Relaxed surfaces of Zn2Mn3O8 (P4332)

Miller indices refer to the conventional cell with roughly a = 8.2 Å. A slab's termination, or an adsorbate's site, needn't be the most stable one. Unless it was free, the lattice is the bulk crystal's, which may come from another functional.

A (110) slab (24 Mn, 64 O and 16 Zn atoms, net moment 72 μB), relaxed in r2SCAN+U:
104
Lattice="8.1832 0 0 0 11.5728 0 0 0 25.8528" pbc="T T F"
O 7.329 0.021 7.38
O 7.07 2.874 7.38
O 7.375 5.781 7.373
O 7.023 8.686 7.373
Mn 7.199 7.234 8.427
Mn 7.199 1.447 8.485
Mn 7.178 4.324 8.452
Mn 7.22 10.143 8.452
O 5.29 4.479 8.615
O 5.297 7.041 8.594
O 0.918 7.427 8.593
O 0.925 9.988 8.615
O 5.295 1.314 8.746
O 0.92 1.58 8.746
O 0.885 4.187 8.686
O 5.33 10.281 8.686
Zn 1.753 5.801 8.839
Zn 4.462 8.666 8.839
Zn 4.37 2.898 9.004
Zn 1.845 11.569 9.004
O 7.28 2.912 9.886
O 7.056 5.786 9.909
O 7.342 8.681 9.908
O 7.118 11.555 9.886
Mn 1.012 2.899 10.016
Mn 5.167 5.772 9.953
Mn 1.048 8.695 9.953
Mn 5.203 11.568 10.016
O 2.868 3.062 10.101
O 3.219 5.791 10.098
O 2.996 8.676 10.098
O 3.347 11.405 10.102
O 4.98 7.157 11.24
O 1.235 7.31 11.239
O 4.936 4.353 11.263
O 1.279 10.113 11.263
Mn 3.107 7.233 11.447
Zn 0.039 0.008 11.538
O 5.281 1.177 11.531
O 0.935 1.716 11.53
Zn 6.176 2.886 11.538
O 1.138 4.236 11.468
Mn 3.102 4.343 11.466
Zn 8.177 5.874 11.533
Zn 6.221 8.593 11.533
Mn 3.113 10.123 11.465
O 5.077 10.23 11.467
O 3.036 5.836 12.64
O 3.179 8.631 12.64
O 2.946 3.13 12.826
O 3.27 11.336 12.826
Mn 1.062 2.909 12.926
Mn 5.153 11.557 12.926
O 7.361 3.13 13.027
O 7.037 11.336 13.027
O 7.271 5.835 13.213
O 7.127 8.63 13.212
Zn 2.085 0.007 14.315
O 5.026 1.177 14.322
O 1.189 1.716 14.322
Zn 4.13 2.885 14.315
Zn 2.129 5.873 14.32
Zn 4.086 8.592 14.319
O 0.986 4.236 14.385
Mn 7.205 4.343 14.387
Mn 7.199 7.233 14.405
Mn 7.194 10.123 14.387
O 5.23 10.23 14.385
O 5.37 4.353 14.59
O 5.327 7.156 14.613
O 0.888 7.309 14.613
O 0.845 10.113 14.59
Mn 1.111 2.898 15.836
O 7.439 3.061 15.751
O 7.087 5.79 15.755
O 7.311 8.675 15.755
O 6.96 11.404 15.751
Mn 5.104 11.567 15.836
O 3.251 5.785 15.944
Mn 5.139 5.771 15.9
Mn 1.076 8.694 15.9
O 2.964 8.68 15.944
O 3.027 2.911 15.967
O 3.188 11.554 15.967
Zn 5.936 2.897 16.849
Zn 0.279 11.568 16.849
Zn 0.37 5.8 17.014
Zn 5.844 8.665 17.013
O 5.011 1.313 17.107
O 1.204 1.579 17.107
O 1.238 4.185 17.167
O 5.017 4.478 17.237
O 1.198 9.987 17.238
O 4.977 10.279 17.166
O 5.01 7.039 17.259
O 1.205 7.425 17.259
Mn 3.107 1.446 17.368
Mn 3.128 4.323 17.401
Mn 3.107 7.232 17.425
Mn 3.087 10.142 17.401
O 2.978 0.019 18.473
O 3.237 2.873 18.473
O 2.932 5.78 18.48
O 3.283 8.685 18.48

A (110) slab (24 Mn, 64 O and 16 Zn atoms, net moment 72 μB), relaxed in r2SCAN+U with the first 40 atoms held:
104
Lattice="8.1832 0 0 0 11.5728 0 0 0 25.6717" pbc="T T F"
O 4.958 1.357 11.339
O 1.18 1.536 11.339
O 1.248 4.299 11.388
O 4.889 10.167 11.388
Zn 8.134 0.07 11.569
Mn 3.069 1.447 11.552
Zn 6.187 2.823 11.569
Mn 3.081 4.331 11.56
O 5.031 4.457 11.569
Zn 0.049 5.786 11.639
O 5.214 6.963 11.618
O 0.924 7.503 11.618
Zn 6.088 8.68 11.639
O 1.106 10.009 11.569
Mn 3.057 10.135 11.56
O 2.969 0.049 12.745
O 3.168 2.845 12.745
O 3.225 5.557 12.926
O 2.912 8.909 12.926
Mn 5.115 5.769 13.016
Mn 1.023 8.697 13.016
O 7.004 5.557 13.105
O 7.317 8.909 13.105
O 7.26 0.049 13.286
O 7.061 2.845 13.286
Zn 1.996 5.786 14.392
O 5.015 6.963 14.414
O 1.122 7.503 14.414
Zn 4.141 8.68 14.392
Zn 2.095 0.07 14.462
Mn 7.16 1.447 14.479
Zn 4.042 2.823 14.462
Mn 7.148 4.331 14.471
O 5.198 4.457 14.462
O 0.94 10.009 14.462
Mn 7.172 10.135 14.471
O 0.797 4.299 14.643
O 5.34 10.167 14.643
O 5.271 1.357 14.692
O 0.866 1.536 14.692
O 2.753 3.086 7.019
O 3.384 11.38 7.019
O 7.615 3.223 7.143
O 6.706 11.243 7.143
Mn 5.034 0.174 7.304
Mn 1.103 2.719 7.304
O 7.326 5.827 7.499
O 6.994 8.639 7.499
Zn 4.023 3.037 8.493
Zn 2.114 11.429 8.493
Mn 7.242 4.367 8.592
Mn 7.16 7.233 8.593
Mn 7.079 10.099 8.592
O 4.992 1.314 8.67
O 1.146 1.579 8.67
O 0.977 4.25 8.769
O 5.37 4.372 8.81
O 5.258 7.042 8.818
O 0.879 7.424 8.818
O 0.768 10.094 8.81
O 5.161 10.216 8.769
Zn 1.852 5.892 9.103
Zn 4.286 8.574 9.103
O 7.1 5.761 9.99
O 7.221 8.705 9.99
Mn 5.118 0.004 10.135
Mn 1.019 2.89 10.135
O 7.391 3.029 10.054
Mn 5.185 5.728 10.106
Mn 0.953 8.738 10.106
O 6.93 11.437 10.054
O 2.987 2.902 10.235
O 3.337 5.59 10.161
O 2.801 8.876 10.161
O 3.15 11.564 10.235
O 7.231 2.915 15.794
O 7.089 11.551 15.794
O 6.914 5.633 15.852
Mn 5.101 5.774 15.908
Mn 1.037 8.692 15.908
O 7.406 8.833 15.852
Mn 5.121 0.029 16.039
Mn 1.017 2.864 16.039
O 2.882 3.042 16.019
O 3.145 5.803 16.021
O 2.993 8.663 16.021
O 3.256 11.424 16.019
Zn 0.413 0.116 17.034
Zn 5.725 2.777 17.034
Zn 0.198 5.814 16.966
Zn 5.94 8.652 16.966
O 4.88 4.429 17.213
O 4.975 7.085 17.201
O 1.162 7.381 17.201
O 1.257 10.037 17.213
O 1.172 4.268 17.342
Mn 2.988 4.461 17.272
Mn 3.15 10.005 17.272
O 4.965 10.198 17.342
O 5.24 1.095 17.445
O 0.898 1.798 17.445
Mn 3.069 7.233 17.481
O 2.953 5.795 18.519
O 3.185 8.671 18.519
